Relaxed crystal structures

Mg2NbN3 (C2/c), relaxed in HSE06:
{"group": "C2/c", "cell": {"a": 5.33, "b": 9.254, "c": 10.211, "beta": 100.21}, "sites": [["Mg", "8f", 0.2433, 0.0805, 0.9993], ["Mg", "4d", 0.25, 0.25, 0.5], ["Mg", "4e", 0, 0.0799, 0.25], ["Nb", "4e", 0, 0.411, 0.25], ["Nb", "4e", 0, 0.7424, 0.25], ["N", "8f", 0.1353, 0.2586, 0.1338], ["N", "8f", 0.1123, 0.5846, 0.1338], ["N", "8f", 0.1358, 0.9097, 0.1311]]}

Mg2NbN3 (C2/c), relaxed in MS2:
{"group": "C2/c", "cell": {"a": 9.459, "b": 6.138, "c": 5.686, "beta": 117.77}, "sites": [["Mg", "8f", 0.1648, 0.0806, 0.0772], ["Nb", "4e", 0, 0.4108, 0.25], ["N", "4e", 0, 0.0988, 0.25], ["N", "8f", 0.1569, 0.4301, 0.0741]]}

Mg2NbN3 (C2/c), relaxed in MS2:
{"group": "C2/c", "cell": {"a": 5.333, "b": 9.251, "c": 10.199, "beta": 100.15}, "sites": [["Mg", "8f", 0.2443, 0.0811, 0.9995], ["Mg", "4d", 0.25, 0.25, 0.5], ["Mg", "4e", 0, 0.0811, 0.25], ["Nb", "4e", 0, 0.413, 0.25], ["Nb", "4e", 0, 0.7447, 0.25], ["N", "8f", 0.1341, 0.2572, 0.1327], ["N", "8f", 0.1143, 0.5839, 0.1327], ["N", "8f", 0.1338, 0.9105, 0.1303]]}

Y2ScN3 (C2/m), relaxed in HSE06:
{"group": "C2/m", "cell": {"a": 5.829, "b": 10.096, "c": 5.824, "beta": 109.49}, "sites": [["Sc", "4g", 0, 0.1664, 0], ["Y", "2b", 0, 0.5, 0], ["Y", "2c", 0, 0, 0.5], ["Y", "4h", 0, 0.6679, 0.5], ["N", "4i", 0.238, 0, 0.2405], ["N", "8j", 0.2512, 0.329, 0.2406]]}
